Relaxed structures: Fm-3m Rh(100) on F-43m InAs(100)

5 cells of Rh(100) on 2 of InAs(100), with [031] along [001]; the film is strained by +1.5% and +1.5% in the plane and −1.2% along its normal. The learned potential PET-MAD placed the film on the substrate, for up to three pairs of terminations. DFT then relaxed up to 6 Å on each side of the interface, with the rest of the substrate held and the rest of the film rigid, and the same atoms of each slab alone.

The interface (As16In16Rh35), relaxed in r2SCAN+rVV10:
67
Lattice="4.3047 4.3047 0 -4.3047 4.3047 0 0 0 48" pbc="T T F"
In -4.298 4.301 6.662
As -1.806 4.308 6.787
As 1.816 4.307 6.787
In -2.152 2.154 8.386
In 2.153 2.156 8.387
As 0 2.145 9.922
As 0 6.464 9.924
In 0 0 11.432
In 0 4.305 11.432
As -2.152 4.305 12.954
As 2.152 4.305 12.954
In -2.152 2.152 14.476
In 2.152 2.152 14.476
As 0 2.152 15.998
As 0 6.457 15.998
In 0 0 17.52
In 0 4.305 17.52
As -2.152 4.305 19.042
As 2.152 4.305 19.042
In -2.152 2.152 20.564
In 2.152 2.152 20.564
As 0 2.152 22.086
As 0 6.457 22.086
In 0 0 23.608
In 0 4.305 23.608
As 2.174 4.332 25.089
As -2.177 4.257 25.171
In 2.123 2.158 26.602
In 2.189 6.399 26.763
As -0.079 6.127 28.236
In 0.207 3.257 28.336
As 3.599 4.812 28.787
Rh 0.214 7.439 30.236
Rh 1.049 1.435 30.271
Rh -1.548 2.315 30.28
Rh 1.909 4.031 30.332
Rh -0.7 4.9 30.253
Rh 0.17 3.155 32.133
Rh -2.388 4.032 32.134
Rh 3.643 4.895 32.137
Rh 1.042 5.742 32.144
Rh -1.538 6.606 32.134
Rh 1.052 1.447 33.992
Rh -1.551 2.305 33.998
Rh 1.911 4.019 33.982
Rh -0.671 4.888 33.987
Rh 0.186 7.476 33.992
Rh 0.185 3.166 35.861
Rh -2.398 4.027 35.861
Rh 3.629 4.888 35.861
Rh 1.046 5.749 35.861
Rh -1.537 6.61 35.861
Rh 1.046 1.444 37.731
Rh -1.537 2.305 37.731
Rh 1.907 4.027 37.731
Rh -0.676 4.888 37.731
Rh 0.185 7.471 37.731
Rh 0.185 3.164 39.603
Rh -2.398 4.025 39.603
Rh 3.629 4.886 39.603
Rh 1.046 5.747 39.603
Rh -1.537 6.608 39.603
Rh 1.048 1.441 41.373
Rh -1.535 2.302 41.373
Rh 1.909 4.024 41.373
Rh -0.674 4.885 41.373
Rh 0.187 7.467 41.373

The strained slab of Fm-3m Rh(100) alone (Rh35), relaxed in r2SCAN+rVV10:
35
Lattice="4.3047 4.3047 0 -4.3047 4.3047 0 0 0 25.6" pbc="T T F"
Rh 1.053 1.46 7.272
Rh -1.53 2.321 7.272
Rh 1.914 4.043 7.272
Rh -0.669 4.904 7.272
Rh 0.192 7.487 7.272
Rh 0.192 3.182 9.055
Rh -2.391 4.043 9.055
Rh 3.635 4.904 9.055
Rh 1.053 5.765 9.055
Rh -1.53 6.626 9.055
Rh 1.053 1.461 10.923
Rh -1.53 2.321 10.923
Rh 1.914 4.043 10.923
Rh -0.669 4.904 10.923
Rh 0.192 7.487 10.923
Rh 0.191 3.183 12.799
Rh -2.391 4.044 12.799
Rh 3.635 4.905 12.799
Rh 1.052 5.766 12.799
Rh -1.53 6.627 12.799
Rh 1.052 1.461 14.67
Rh -1.53 2.322 14.67
Rh 1.913 4.044 14.67
Rh -0.669 4.905 14.67
Rh 0.191 7.487 14.67
Rh 0.191 3.18 16.542
Rh -2.391 4.041 16.542
Rh 3.635 4.902 16.542
Rh 1.052 5.763 16.542
Rh -1.53 6.624 16.542
Rh 1.055 1.457 18.312
Rh -1.528 2.318 18.312
Rh 1.916 4.04 18.312
Rh -0.667 4.901 18.312
Rh 0.194 7.484 18.312

The interface (As16In16Rh35), relaxed in r2SCAN+rVV10:
67
Lattice="4.3047 4.3047 0 -4.3047 4.3047 0 0 0 50.4" pbc="T T F"
As 2.148 4.309 6.976
In 2.151 2.656 8.892
In 2.152 5.948 8.906
As 0.004 2.158 10.346
As -0.005 6.462 10.345
In -4.281 4.311 11.893
In -0.024 4.31 11.893
As -2.152 4.305 13.405
As 2.152 4.305 13.405
In -2.152 2.152 14.927
In 2.152 2.152 14.927
As 0 2.152 16.449
As 0 6.457 16.449
In 0 0 17.971
In 0 4.305 17.971
As -2.152 4.305 19.493
As 2.152 4.305 19.493
In -2.152 2.152 21.015
In 2.152 2.152 21.015
As 0 2.152 22.537
As 0 6.457 22.537
In 0 0 24.059
In 0 4.305 24.059
As -2.152 4.305 25.581
As 2.152 4.305 25.581
In -2.188 2.196 27.101
In -2.121 6.416 27.108
As -0.011 2.122 28.582
As 0.017 6.313 28.675
In 3.781 4.237 30.051
In 0.623 4.078 30.302
As -2.086 4.862 30.906
Rh 2.325 4.847 32.318
Rh 1.435 2.287 32.381
Rh -1.135 3.128 32.363
Rh -3.723 3.978 32.445
Rh -0.267 5.737 32.389
Rh -0.287 1.408 34.214
Rh 0.583 4.009 34.217
Rh -1.982 4.862 34.235
Rh 1.468 6.557 34.216
Rh -1.16 7.44 34.229
Rh 1.437 2.272 36.083
Rh -1.131 3.132 36.08
Rh -3.714 3.989 36.079
Rh 2.307 4.854 36.08
Rh -0.273 5.729 36.089
Rh -0.274 1.414 37.955
Rh 0.587 3.996 37.955
Rh -1.996 4.857 37.955
Rh 1.448 6.579 37.955
Rh -1.135 7.44 37.955
Rh 1.448 2.274 39.825
Rh -1.135 3.135 39.825
Rh -3.717 3.996 39.825
Rh 2.309 4.857 39.825
Rh -0.274 5.718 39.825
Rh -0.274 1.411 41.697
Rh 0.587 3.994 41.697
Rh -1.996 4.855 41.697
Rh 1.448 6.577 41.697
Rh -1.135 7.438 41.697
Rh 1.45 2.271 43.467
Rh -1.132 3.132 43.467
Rh -3.715 3.993 43.467
Rh 2.311 4.854 43.467
Rh -0.271 5.715 43.467
